Relaxed structures from a DFT study of Cd on Cu's site at the top of the slip by 1/6[11-2] on (111) in Cu (Fm-3m)

They can include metastable forms and reference structures, such as a clean host or a free molecule. Learned potentials proposed many of the starting structures, and made any amorphous part.

A guest at one site (CdCu131), relaxed in r2SCAN with the slip held:
132
Lattice="7.5852 -4.3793 0 0 8.7586 0 -0.5942 -0.343 22.775" pbc="T T T"
Cu 6.32 -3.65 0.989
Cu 2.529 -1.459 0.987
Cu 5.058 -1.46 0.99
Cu 1.263 0.729 0.985
Cu 3.793 0.729 0.985
Cu 6.322 0.729 0.99
Cu 0.001 2.919 0.987
Cu 2.528 2.92 0.985
Cu 5.056 2.919 0.986
Cu 1.264 5.111 0.99
Cu 3.793 5.111 0.99
Cu -0.001 7.298 0.989
Cu 1.262 -0.73 3.045
Cu 3.795 -0.729 3.045
Cu 6.327 -0.733 3.049
Cu -0.001 1.458 3.045
Cu 2.528 1.459 3.04
Cu 5.057 1.458 3.044
Cu 6.315 3.646 3.047
Cu 1.266 3.651 3.045
Cu 3.791 3.651 3.044
Cu 2.529 5.846 3.049
Cu 5.057 -2.919 3.054
Cu 0.001 5.839 3.054
Cu 3.795 -2.181 5.117
Cu 6.327 -2.194 5.117
Cu -0.014 -0.008 5.095
Cu 2.528 -0.001 5.098
Cu 5.07 -0.008 5.098
Cu 1.263 2.19 5.098
Cu 3.792 2.189 5.096
Cu 6.315 2.183 5.112
Cu 0.009 4.377 5.117
Cu 2.528 4.395 5.098
Cu 5.048 4.377 5.112
Cu 1.264 6.576 5.117
Cu 1.229 0.71 7.124
Cu 3.827 0.711 7.128
Cu 2.529 2.959 7.128
Cu 6.305 -3.659 7.17
Cu 5.071 -1.463 7.18
Cu 2.53 -1.447 7.188
Cu 6.336 0.719 7.173
Cu 0.012 2.914 7.188
Cu 5.047 2.914 7.176
Cu 1.268 5.123 7.18
Cu 3.79 5.128 7.173
Cu -0.016 7.289 7.17
Cu 1.211 -0.796 9.248
Cu -0.083 1.447 9.248
Cu 5.138 1.466 9.247
Cu 6.317 3.647 9.246
Cu 3.838 3.717 9.247
Cu 5.052 -2.911 9.255
Cu 3.827 -0.778 9.273
Cu 6.324 -0.73 9.258
Cd 2.527 1.459 9.293
Cu 1.239 3.703 9.273
Cu 0.005 5.83 9.255
Cu 2.53 5.842 9.258
Cu 4.472 -1.82 11.404
Cu 6.992 -1.798 11.389
Cu 0.674 0.389 11.385
Cu 5.727 0.385 11.391
Cu 4.456 2.573 11.385
Cu 6.989 2.58 11.374
Cu 0.66 4.782 11.404
Cu 3.197 4.767 11.391
Cu 5.729 4.762 11.374
Cu 1.939 6.954 11.389
Cu 3.224 0.343 11.494
Cu 1.909 2.621 11.494
Cu 6.992 -3.26 13.45
Cu 5.732 3.309 13.45
Cu 0.673 7.685 13.45
Cu 3.199 -1.095 13.488
Cu 5.721 -1.069 13.46
Cu 1.93 1.114 13.487
Cu 4.47 1.124 13.48
Cu 6.987 1.126 13.459
Cu 0.651 3.318 13.488
Cu 3.208 3.309 13.48
Cu 1.935 5.489 13.46
Cu 4.469 5.488 13.459
Cu 5.728 -2.531 15.519
Cu 1.933 -0.347 15.53
Cu 4.461 -0.343 15.53
Cu 6.984 -0.337 15.529
Cu 0.666 1.847 15.53
Cu 3.198 1.846 15.535
Cu 5.729 1.852 15.526
Cu 1.934 4.035 15.53
Cu 4.468 4.035 15.526
Cu 6.994 4.038 15.515
Cu 0.671 6.226 15.519
Cu 3.2 6.217 15.529
Cu 4.463 -1.804 17.584
Cu 6.989 -1.801 17.585
Cu 0.669 0.387 17.584
Cu 3.198 0.386 17.588
Cu 5.725 0.389 17.587
Cu 1.933 2.576 17.588
Cu 4.463 2.577 17.587
Cu 6.993 2.578 17.582
Cu 0.669 4.767 17.584
Cu 3.2 4.764 17.587
Cu 5.729 4.767 17.582
Cu 1.935 6.953 17.585
Cu 6.991 -3.262 19.643
Cu 3.199 -1.074 19.644
Cu 5.727 -1.073 19.644
Cu 1.934 1.116 19.645
Cu 4.462 1.117 19.646
Cu 6.991 1.118 19.644
Cu 0.669 3.307 19.644
Cu 3.198 3.306 19.646
Cu 5.727 3.307 19.644
Cu 1.934 5.496 19.644
Cu 4.463 5.496 19.644
Cu 0.67 7.685 19.643
Cu 5.727 -2.533 21.704
Cu 1.934 -0.343 21.703
Cu 4.463 -0.343 21.704
Cu 6.991 -0.343 21.704
Cu 0.67 1.847 21.703
Cu 3.198 1.846 21.703
Cu 5.727 1.846 21.704
Cu 1.934 4.037 21.704
Cu 4.462 4.036 21.704
Cu 6.99 4.036 21.703
Cu 0.67 6.226 21.704
Cu 3.199 6.226 21.704

A guest at one site (CdCu131), relaxed in r2SCAN with the slip held:
132
Lattice="7.5852 -4.3793 0 0 8.7586 0 -0.5942 -0.343 22.775" pbc="T T T"
Cu 6.32 -3.652 0.978
Cu 2.531 -1.459 0.979
Cu 5.064 -1.464 0.983
Cu 1.264 0.73 0.973
Cu 3.794 0.728 0.978
Cu 6.321 0.73 0.989
Cu 0.001 2.921 0.979
Cu 2.527 2.921 0.978
Cu 5.05 2.916 0.982
Cu 1.264 5.117 0.983
Cu 3.793 5.109 0.989
Cu -0.002 7.299 0.978
Cu 1.264 -0.731 3.029
Cu 3.808 -0.739 3.03
Cu -0.001 1.46 3.029
Cu 2.529 1.46 3.028
Cu 6.305 3.64 3.029
Cu 1.264 3.668 3.03
Cu 5.063 -2.926 3.051
Cu 6.33 -0.732 3.051
Cu 5.05 1.453 3.05
Cu 3.784 3.647 3.05
Cu -0.002 5.848 3.051
Cu 2.531 5.848 3.051
Cu 3.809 -2.196 5.113
Cu 6.331 -2.195 5.12
Cu -0.038 -0.022 5.053
Cu 2.566 -0.022 5.054
Cu 5.071 -0.01 5.112
Cu 1.264 2.233 5.054
Cu 3.782 2.183 5.119
Cu 6.305 2.182 5.111
Cu 0.002 4.396 5.113
Cu 2.526 4.396 5.112
Cu 5.043 4.369 5.111
Cu 1.265 6.581 5.12
Cu 6.251 -3.649 7.19
Cu 2.563 -1.52 7.195
Cu 5.057 -1.459 7.193
Cd 1.265 0.73 7.199
Cu 3.862 0.73 7.192
Cu 6.321 0.728 7.19
Cu 5.056 2.919 7.188
Cu -0.035 2.979 7.195
Cu 2.563 2.98 7.192
Cu 1.265 5.109 7.193
Cu 3.791 5.11 7.19
Cu -0.034 7.238 7.19
Cu 5.038 -2.91 9.268
Cu 1.257 -0.774 9.341
Cu 3.782 -0.722 9.268
Cu 6.306 -0.727 9.278
Cu -0.042 1.476 9.341
Cu 2.578 1.488 9.338
Cu 5.077 1.47 9.269
Cu 1.266 3.637 9.268
Cu 3.811 3.662 9.269
Cu 6.328 3.654 9.257
Cu -0.001 5.818 9.268
Cu 2.523 5.825 9.278
Cu 4.462 -1.801 11.393
Cu 6.982 -1.786 11.422
Cu 0.674 0.389 11.42
Cu 3.198 0.375 11.416
Cu 5.724 0.394 11.396
Cu 1.923 2.582 11.416
Cu 4.457 2.573 11.389
Cu 6.996 2.579 11.381
Cu 0.671 4.765 11.393
Cu 3.203 4.76 11.396
Cu 5.732 4.769 11.381
Cu 1.944 6.939 11.422
Cu 5.729 3.307 13.448
Cu 6.988 -3.261 13.464
Cu 3.2 -1.076 13.469
Cu 5.721 -1.068 13.464
Cu 1.935 1.117 13.472
Cu 4.463 1.12 13.462
Cu 6.991 1.119 13.454
Cu 0.668 3.309 13.469
Cu 3.201 3.305 13.462
Cu 1.936 5.488 13.464
Cu 4.464 5.495 13.454
Cu 0.67 7.683 13.464
Cu 5.725 -2.531 15.519
Cu 1.934 -0.344 15.524
Cu 4.462 -0.341 15.523
Cu 6.99 -0.341 15.52
Cu 0.669 1.847 15.524
Cu 3.2 1.847 15.523
Cu 5.728 1.848 15.516
Cu 1.935 4.034 15.523
Cu 4.465 4.036 15.516
Cu 6.99 4.036 15.518
Cu 0.67 6.224 15.519
Cu 3.199 6.224 15.52
Cu 4.462 -1.803 17.579
Cu 6.99 -1.802 17.579
Cu 0.669 0.387 17.579
Cu 3.198 0.387 17.58
Cu 5.727 0.388 17.579
Cu 1.934 2.576 17.58
Cu 4.463 2.577 17.578
Cu 6.991 2.576 17.578
Cu 0.67 4.766 17.579
Cu 3.199 4.766 17.579
Cu 5.727 4.766 17.578
Cu 1.934 6.955 17.579
Cu 6.991 -3.263 19.637
Cu 3.199 -1.073 19.638
Cu 5.727 -1.073 19.638
Cu 1.934 1.117 19.637
Cu 4.463 1.117 19.638
Cu 6.991 1.117 19.638
Cu 0.67 3.307 19.638
Cu 3.198 3.306 19.638
Cu 5.726 3.306 19.638
Cu 1.935 5.496 19.638
Cu 4.463 5.496 19.638
Cu 0.67 7.686 19.637
Cu 5.728 -2.533 21.696
Cu 1.935 -0.343 21.694
Cu 4.464 -0.344 21.699
Cu 6.991 -0.341 21.699
Cu 0.67 1.847 21.694
Cu 3.197 1.846 21.696
Cu 5.725 1.846 21.699
Cu 1.934 4.038 21.699
Cu 4.461 4.035 21.699
Cu 6.99 4.036 21.694
Cu 0.67 6.227 21.696
Cu 3.2 6.225 21.699

A guest at one site (CdCu131), relaxed in r2SCAN with the slip held:
132
Lattice="7.5852 -4.3793 0 0 8.7586 0 -0.5942 -0.343 22.775" pbc="T T T"
Cu 6.32 -3.649 0.963
Cu 2.544 -1.469 0.964
Cu 5.065 -1.462 0.985
Cu 1.265 0.73 0.963
Cu 3.786 0.724 0.985
Cu 6.319 0.738 0.985
Cu 0 2.938 0.964
Cu 2.52 2.917 0.985
Cu 5.041 2.91 0.964
Cu 1.267 5.118 0.985
Cu 3.799 5.103 0.985
Cu 0 7.298 0.963
Cu 1.302 -0.752 2.986
Cu 3.807 -0.74 3.047
Cu 6.323 -0.712 3.048
Cu 0 1.504 2.986
Cu 5.041 1.453 3.047
Cu 3.779 3.639 3.047
Cu 6.283 3.627 2.986
Cu 1.262 3.667 3.047
Cu 2.544 5.832 3.048
Cu 5.067 -2.925 3.054
Cu 2.518 1.454 3.054
Cu 0 5.85 3.054
Cu 3.793 -2.189 5.128
Cu 6.286 -2.129 5.128
Cd 0 0 5.128
Cu 2.598 0 5.128
Cu 5.057 0 5.127
Cu 6.286 2.129 5.127
Cu 1.299 2.25 5.128
Cu 3.792 2.19 5.127
Cu 0 4.379 5.128
Cu 2.528 4.379 5.127
Cu 4.987 4.379 5.127
Cu 1.299 6.509 5.128
Cu 2.518 -1.454 7.201
Cu 5.041 -1.453 7.207
Cu 3.807 0.74 7.207
Cu 6.323 0.712 7.206
Cu 0 2.908 7.201
Cu 2.544 2.927 7.207
Cu 5.067 2.925 7.199
Cu 1.262 5.092 7.207
Cu 3.778 5.12 7.206
Cu 6.283 -3.627 7.269
Cu 1.303 0.752 7.269
Cu 0 7.254 7.269
Cu 5.04 -2.913 9.292
Cu 1.266 -0.729 9.293
Cu 3.787 -0.725 9.271
Cu 6.318 -0.74 9.27
Cu 0.001 1.461 9.293
Cu 2.548 1.471 9.291
Cu 5.066 1.462 9.267
Cu 1.266 3.642 9.271
Cu 6.32 3.649 9.293
Cu 3.799 3.656 9.267
Cu -0.003 5.821 9.292
Cu 2.518 5.841 9.27
Cu 4.459 -1.797 11.398
Cu 6.988 -1.801 11.398
Cu 0.67 0.387 11.405
Cu 3.198 0.385 11.398
Cu 5.728 0.388 11.388
Cu 1.933 2.577 11.398
Cu 4.463 2.577 11.386
Cu 6.994 2.575 11.4
Cu 0.673 4.76 11.398
Cu 3.2 4.767 11.388
Cu 5.727 4.769 11.4
Cu 1.935 6.952 11.398
Cu 6.991 -3.262 13.459
Cu 3.197 -1.072 13.458
Cu 5.725 -1.072 13.455
Cu 1.935 1.117 13.459
Cu 4.464 1.118 13.452
Cu 6.991 1.115 13.455
Cu 0.67 3.305 13.458
Cu 3.2 3.307 13.452
Cu 5.727 3.306 13.455
Cu 1.935 5.494 13.455
Cu 4.461 5.497 13.455
Cu 0.67 7.685 13.459
Cu 5.726 -2.532 15.514
Cu 1.934 -0.343 15.515
Cu 4.462 -0.342 15.514
Cu 6.991 -0.343 15.514
Cu 0.67 1.846 15.515
Cu 3.199 1.847 15.513
Cu 5.727 1.846 15.513
Cu 1.935 4.036 15.514
Cu 4.462 4.036 15.513
Cu 6.991 4.036 15.514
Cu 0.67 6.225 15.514
Cu 3.198 6.226 15.514
Cu 4.463 -1.803 17.573
Cu 6.991 -1.802 17.573
Cu 0.67 0.387 17.572
Cu 3.198 0.387 17.573
Cu 5.726 0.387 17.573
Cu 1.934 2.577 17.573
Cu 4.462 2.576 17.572
Cu 6.991 2.576 17.571
Cu 0.67 4.766 17.573
Cu 3.199 4.766 17.573
Cu 5.727 4.766 17.571
Cu 1.935 6.955 17.573
Cu 6.991 -3.262 19.629
Cu 3.2 -1.074 19.633
Cu 5.727 -1.071 19.633
Cu 1.933 1.116 19.63
Cu 4.461 1.116 19.633
Cu 6.991 1.118 19.63
Cu 0.67 3.308 19.633
Cu 3.197 3.305 19.633
Cu 5.726 3.306 19.629
Cu 1.936 5.495 19.633
Cu 4.464 5.495 19.63
Cu 0.671 7.685 19.629
Cu 5.728 -2.531 21.688
Cu 1.935 -0.345 21.688
Cu 4.463 -0.343 21.698
Cu 6.991 -0.335 21.692
Cu 0.669 1.849 21.688
Cu 3.192 1.843 21.692
Cu 5.724 1.847 21.688
Cu 1.934 4.036 21.698
Cu 4.461 4.034 21.688
Cu 6.991 4.036 21.682
Cu 0.672 6.226 21.688
Cu 3.205 6.222 21.692

A guest at one site (CdCu131), relaxed in r2SCAN with the slip held:
132
Lattice="7.5852 -4.3793 0 0 8.7586 0 -0.5942 -0.343 22.775" pbc="T T T"
Cu 5.057 -1.46 0.997
Cu 7.55 -1.399 0.997
Cd 1.264 0.73 0.997
Cu 3.862 0.73 0.997
Cu 6.321 0.73 0.997
Cu 5.057 2.92 0.997
Cu 7.551 2.859 0.997
Cu 2.563 2.98 0.997
Cu 1.264 5.109 0.997
Cu 3.793 5.109 0.997
Cu 6.252 5.109 0.997
Cu 2.563 7.238 0.997
Cu 5.043 -2.909 3.077
Cu 1.264 -0.774 3.138
Cu 3.783 -0.724 3.071
Cu 6.305 -0.723 3.077
Cu -0.038 1.482 3.138
Cu 2.567 1.482 3.138
Cu 5.071 1.47 3.078
Cu 1.264 3.638 3.071
Cu 3.808 3.656 3.078
Cu 6.331 3.655 3.071
Cu 0.002 5.822 3.077
Cu 2.527 5.822 3.077
Cu 3.784 -2.187 5.139
Cu 5.051 0.006 5.139
Cu 6.329 2.192 5.14
Cu -0.002 4.371 5.139
Cu 2.531 4.371 5.139
Cu 5.063 4.385 5.14
Cu 6.305 -2.181 5.16
Cu -0.001 0 5.162
Cu 2.529 0 5.162
Cu 1.264 2.191 5.162
Cu 3.808 2.199 5.16
Cu 1.264 6.551 5.16
Cu 6.32 -3.647 7.211
Cu 2.527 -1.462 7.211
Cu 5.05 -1.456 7.206
Cu 1.264 0.73 7.217
Cu 3.794 0.732 7.211
Cu 6.321 0.73 7.2
Cu -0.002 2.919 7.211
Cu 2.531 2.919 7.211
Cu 5.063 2.923 7.207
Cu 1.264 5.102 7.206
Cu 3.792 5.109 7.2
Cu 0.001 7.297 7.211
Cu 5.055 -2.919 9.266
Cu 1.264 -0.731 9.271
Cu 3.791 -0.729 9.269
Cu 6.319 -0.73 9.266
Cu -0.001 1.46 9.271
Cu 2.529 1.46 9.271
Cu 5.059 1.461 9.266
Cu 1.264 3.648 9.269
Cu 3.794 3.65 9.266
Cu 6.322 3.65 9.269
Cu 0 5.837 9.266
Cu 2.528 5.837 9.266
Cu 4.463 -1.803 11.383
Cu 6.991 -1.802 11.383
Cu 0.67 0.387 11.384
Cu 3.199 0.387 11.384
Cu 5.727 0.387 11.382
Cu 1.934 2.577 11.384
Cu 4.463 2.576 11.382
Cu 6.991 2.576 11.383
Cu 0.67 4.766 11.383
Cu 3.198 4.766 11.382
Cu 5.726 4.767 11.383
Cu 1.935 6.955 11.383
Cu 6.991 -3.263 13.442
Cu 3.199 -1.073 13.443
Cu 5.727 -1.073 13.443
Cu 1.934 1.117 13.442
Cu 4.463 1.116 13.443
Cu 6.991 1.117 13.443
Cu 0.67 3.307 13.443
Cu 3.198 3.307 13.443
Cu 5.726 3.306 13.443
Cu 1.935 5.496 13.443
Cu 4.463 5.496 13.443
Cu 0.67 7.686 13.442
Cu 5.728 -2.533 15.5
Cu 1.935 -0.343 15.498
Cu 4.464 -0.344 15.503
Cu 6.991 -0.341 15.503
Cu 0.67 1.847 15.498
Cu 3.197 1.846 15.5
Cu 5.725 1.846 15.503
Cu 1.934 4.038 15.503
Cu 4.461 4.035 15.503
Cu 6.99 4.036 15.498
Cu 0.67 6.227 15.5
Cu 3.2 6.225 15.503
Cu 4.469 -1.807 17.562
Cu 6.992 -1.801 17.557
Cu 0.67 0.387 17.551
Cu 3.199 0.385 17.557
Cu 5.727 0.387 17.568
Cu 1.933 2.578 17.557
Cu 4.456 2.573 17.561
Cu 6.988 2.577 17.557
Cu 0.67 4.774 17.562
Cu 3.198 4.766 17.568
Cu 5.726 4.764 17.557
Cu 1.937 6.956 17.557
Cu 6.99 -3.262 19.607
Cu 3.214 -1.082 19.609
Cu 5.735 -1.075 19.629
Cu 1.935 1.117 19.607
Cu 4.457 1.111 19.629
Cu 6.989 1.125 19.629
Cu 0.67 3.324 19.609
Cu 3.19 3.304 19.629
Cu 5.711 3.297 19.608
Cu 1.937 5.504 19.629
Cu 4.469 5.49 19.629
Cu 0.67 7.685 19.607
Cu 1.972 -0.365 21.631
Cu 0.67 1.891 21.631
Cu 6.953 4.014 21.631
Cu 5.737 -2.538 21.698
Cu 4.476 -0.353 21.692
Cu 6.993 -0.326 21.692
Cu 3.189 1.841 21.698
Cu 5.711 1.84 21.691
Cu 4.449 4.026 21.691
Cu 1.932 4.053 21.692
Cu 0.67 6.237 21.698
Cu 3.214 6.219 21.692

A guest at one site (CdCu131), relaxed in r2SCAN with the slip held:
132
Lattice="7.5852 -4.3793 0 0 8.7586 0 -0.5942 -0.343 22.775" pbc="T T T"
Cu 6.337 -3.643 1.012
Cu 2.53 -1.477 1.012
Cu 5.055 -1.477 1.012
Cu 1.274 0.736 1.005
Cu 6.311 0.735 1.005
Cu -0.014 2.93 1.012
Cu 1.248 5.116 1.012
Cu 3.792 5.098 1.005
Cu 0.014 7.309 1.012
Cu 3.793 0.686 1.073
Cu 2.49 2.942 1.073
Cu 5.095 2.942 1.073
Cu 5.059 -2.928 3.074
Cu 1.273 -0.728 3.074
Cu 3.793 -0.748 3.095
Cu 6.312 -0.728 3.074
Cu 0.006 1.466 3.074
Cu 2.528 1.459 3.097
Cu 5.058 1.459 3.097
Cu 1.249 3.658 3.095
Cu 3.793 3.651 3.097
Cu 6.337 3.658 3.095
Cu -0.006 5.845 3.074
Cu 2.526 5.831 3.074
Cu 3.792 -2.197 5.142
Cu 6.321 -2.19 5.136
Cu 0.007 0.004 5.142
Cu 2.53 -0.002 5.146
Cu 5.055 -0.002 5.146
Cu 1.263 2.192 5.146
Cu 6.322 2.192 5.146
Cu -0.007 4.383 5.142
Cu 2.526 4.379 5.146
Cu 5.059 4.379 5.146
Cu 1.264 6.569 5.136
Cu 3.793 2.19 5.152
Cu 6.323 -3.649 7.2
Cu 2.528 -1.462 7.2
Cu 5.057 -1.461 7.2
Cu 1.265 0.73 7.203
Cu 3.793 0.729 7.205
Cu 6.32 0.731 7.203
Cu -0.002 2.92 7.2
Cu 2.528 2.92 7.205
Cu 5.058 2.92 7.205
Cu 1.263 5.11 7.2
Cu 3.793 5.108 7.203
Cu 0.001 7.3 7.2
Cu 5.057 -2.92 9.261
Cu 1.265 -0.73 9.261
Cu 3.793 -0.731 9.261
Cu 6.321 -0.73 9.261
Cu 0 1.46 9.261
Cu 2.528 1.46 9.262
Cu 5.057 1.46 9.263
Cu 1.263 3.65 9.261
Cu 3.793 3.65 9.263
Cu 6.322 3.65 9.262
Cu 0 5.839 9.261
Cu 2.528 5.839 9.261
Cu 4.463 -1.803 11.377
Cu 6.991 -1.803 11.377
Cu 0.669 0.386 11.377
Cu 3.198 0.387 11.376
Cu 5.728 0.386 11.377
Cu 1.934 2.577 11.376
Cu 4.463 2.577 11.376
Cu 6.991 2.576 11.377
Cu 0.67 4.766 11.377
Cu 3.198 4.767 11.377
Cu 5.726 4.766 11.377
Cu 1.934 6.956 11.377
Cu 6.989 -3.264 13.438
Cu 3.198 -1.072 13.435
Cu 5.728 -1.074 13.438
Cu 1.933 1.116 13.434
Cu 4.463 1.116 13.434
Cu 6.993 1.116 13.438
Cu 0.671 3.306 13.435
Cu 3.198 3.307 13.434
Cu 5.726 3.306 13.435
Cu 1.934 5.498 13.438
Cu 4.463 5.498 13.438
Cu 0.668 7.685 13.438
Cu 5.727 -2.533 15.502
Cu 1.932 -0.343 15.492
Cu 4.465 -0.343 15.492
Cu 6.998 -0.347 15.496
Cu 0.669 1.844 15.492
Cu 3.198 1.847 15.486
Cu 5.728 1.845 15.492
Cu 1.936 4.038 15.492
Cu 4.461 4.038 15.492
Cu 6.984 4.032 15.496
Cu 0.67 6.226 15.502
Cu 3.199 6.233 15.496
Cu 0.654 0.378 17.543
Cu 3.198 0.386 17.542
Cu 5.742 0.378 17.543
Cu 1.933 2.577 17.542
Cu 4.463 2.577 17.541
Cu 3.198 4.784 17.543
Cu 4.465 -1.794 17.564
Cu 6.997 -1.809 17.564
Cu 6.985 2.57 17.564
Cu 0.678 4.764 17.564
Cu 5.718 4.764 17.564
Cu 1.932 6.964 17.564
Cu 6.977 -3.273 19.626
Cu 3.199 -1.062 19.633
Cu 5.743 -1.08 19.626
Cu 1.896 1.095 19.565
Cu 4.501 1.094 19.565
Cu 7.005 1.107 19.626
Cu 0.68 3.301 19.633
Cu 5.717 3.301 19.633
Cu 3.198 3.35 19.565
Cu 1.936 5.513 19.626
Cu 4.461 5.513 19.626
Cu 0.654 7.679 19.626
Cu 5.727 -2.533 21.707
Cu 1.9 -0.403 21.706
Cu 4.498 -0.403 21.707
Cu 6.991 -0.343 21.707
Cu 0.601 1.847 21.706
Cd 3.198 1.847 21.707
Cu 5.796 1.847 21.707
Cu 6.991 4.036 21.707
Cu 1.899 4.097 21.707
Cu 4.497 4.096 21.707
Cu 0.67 6.226 21.707
Cu 3.198 6.226 21.707
